Relaxed structures: RaAg2SiSe4

Films of RaAg2SiSe4 with (001) faces were cut to different thicknesses. Each has the bulk's composition, and bare surfaces. Indices refer to the conventional cell of the ordered crystal (I222). The in-plane lattice was held at the bulk's, and all atoms relaxed.

RaAg2SiSe4 (I222), relaxed in HSE06 (VASP):
{"group": "I222", "cell": {"a": 6.94, "b": 7.463, "c": 8.51}, "sites": [["Ag", "4i", 0, 0, 0.3089], ["Ra", "2b", 0, 0.5, 0.5], ["Se", "8k", 0.1865, 0.3194, 0.8469], ["Si", "2d", 0, 0.5, 0]]}

The (001) surface of RaAg2SiSe4 (I222), 4.2 Å film, relaxed in r2SCAN (VASP):
8
Lattice="6.9443 0 0 0 7.4598 0 0 0 16.0343" pbc="T T F"
Ag 0 0 6.608
Se 2.135 1.354 6.699
Se 4.809 6.106 6.699
Si 3.472 0 8.017
Ra 0 3.73 8.017
Se 4.809 1.354 9.335
Se 2.135 6.106 9.335
Ag 0 0 9.426

The (001) surface of RaAg2SiSe4 (I222), 4.2 Å film, relaxed in PBEsol (VASP):
8
Lattice="6.8816 0 0 0 7.298 0 0 0 16.0343" pbc="T T F"
Ag 0 0 6.627
Se 2.106 1.342 6.678
Se 4.776 5.956 6.678
Si 3.441 0 8.017
Ra 0 3.649 8.017
Ag 0 0 9.408
Se 4.776 1.342 9.357
Se 2.106 5.956 9.357

The (001) surface of RaAg2SiSe4 (I222), 4.2 Å film, relaxed in HSE06 (VASP):
8
Lattice="7.094 0 0 0 7.1064 0 0 0 16.0343" pbc="T T F"
Ag 0 0 6.57
Se 2.186 1.304 6.678
Se 4.908 5.802 6.678
Si 3.547 0 8.017
Ra 0 3.553 8.017
Se 4.908 1.304 9.357
Se 2.186 5.802 9.357
Ag 0 0 9.464

The (001) surface of RaAg2SiSe4 (I222), 8.4 Å film, relaxed in r2SCAN (VASP):
16
Lattice="6.9443 0 0 0 7.4598 0 0 0 20.2131" pbc="T T F"
Se 2.109 1.335 6.639
Se 4.835 6.124 6.639
Ag 0 0 6.792
Si 3.472 0 7.879
Ra 0 3.73 8.11
Se 4.741 1.376 9.242
Se 2.203 6.084 9.242
Ag 0 0 9.769
Ag 3.472 3.73 10.444
Se 1.269 2.354 10.971
Se 5.676 5.106 10.971
Ra 3.472 0 12.103
Si 0 3.73 12.334
Ag 3.472 3.73 13.421
Se 5.581 2.395 13.575
Se 1.363 5.065 13.575

The (001) surface of RaAg2SiSe4 (I222), 8.4 Å film, relaxed in PBEsol (VASP):
16
Lattice="6.8816 0 0 0 7.298 0 0 0 20.2131" pbc="T T F"
Se 2.07 1.328 6.655
Se 4.811 5.97 6.655
Ag 0 0 6.912
Si 3.441 0 7.899
Ra 0 3.649 8.134
Se 4.709 1.377 9.269
Se 2.173 5.921 9.269
Ag 0 0 9.861
Ag 3.441 3.649 10.352
Se 1.268 2.272 10.944
Se 5.614 5.026 10.944
Ra 3.441 0 12.079
Si 0 3.649 12.314
Ag 3.441 3.649 13.301
Se 5.511 2.321 13.558
Se 1.37 4.977 13.558

The (001) surface of RaAg2SiSe4 (I222), 8.4 Å film, relaxed in HSE06 (VASP):
16
Lattice="7.094 0 0 0 7.1064 0 0 0 20.2131" pbc="T T F"
Se 2.146 1.288 6.578
Se 4.948 5.818 6.578
Ag 0 0 6.679
Si 3.547 0 7.819
Ra 0 3.553 8.131
Se 4.815 1.341 9.194
Se 2.279 5.765 9.194
Ag 0 0 10.006
Ag 3.547 3.553 10.207
Se 1.268 2.212 11.019
Se 5.826 4.894 11.019
Ra 3.547 0 12.082
Si 0 3.553 12.394
Ag 3.547 3.553 13.534
Se 5.693 2.265 13.635
Se 1.401 4.841 13.635

The (001) surface of RaAg2SiSe4 (I222), 12.5 Å film, relaxed in r2SCAN (VASP):
24
Lattice="6.9443 0 0 0 7.4598 0 0 0 24.3919" pbc="T T F"
Se 2.119 1.331 6.618
Se 4.825 6.129 6.618
Ag 0 0 6.728
Si 3.472 0 7.883
Ra 0 3.73 8.037
Se 4.751 1.369 9.24
Se 2.193 6.091 9.24
Ag 0 0 9.663
Ag 3.472 3.73 10.598
Se 1.295 2.37 10.9
Se 5.649 5.09 10.9
Ra 3.472 0 12.196
Si 0 3.73 12.196
Se 5.649 2.37 13.492
Se 1.295 5.09 13.492
Ag 3.472 3.73 13.794
Ag 0 0 14.729
Se 2.193 1.369 15.152
Se 4.751 6.091 15.152
Ra 0 3.73 16.355
Si 3.472 0 16.509
Ag 0 0 17.664
Se 4.825 1.331 17.774
Se 2.119 6.129 17.774

The (001) surface of RaAg2SiSe4 (I222), 12.5 Å film, relaxed in PBEsol (VASP):
24
Lattice="6.8816 0 0 0 7.298 0 0 0 24.3919" pbc="T T F"
Se 2.084 1.323 6.673
Se 4.798 5.975 6.673
Ag 0 0 6.871
Si 3.441 0 7.945
Ra 0 3.649 8.095
Se 4.719 1.372 9.31
Se 2.163 5.926 9.31
Ag 0 0 9.774
Ag 3.441 3.649 10.59
Se 1.294 2.281 10.899
Se 5.588 5.017 10.899
Ra 3.441 0 12.196
Si 0 3.649 12.196
Se 5.588 2.281 13.493
Se 1.294 5.017 13.493
Ag 3.441 3.649 13.802
Ag 0 0 14.618
Se 2.163 1.372 15.082
Se 4.719 5.926 15.082
Ra 0 3.649 16.296
Si 3.441 0 16.447
Ag 0 0 17.521
Se 4.798 1.323 17.719
Se 2.084 5.975 17.719
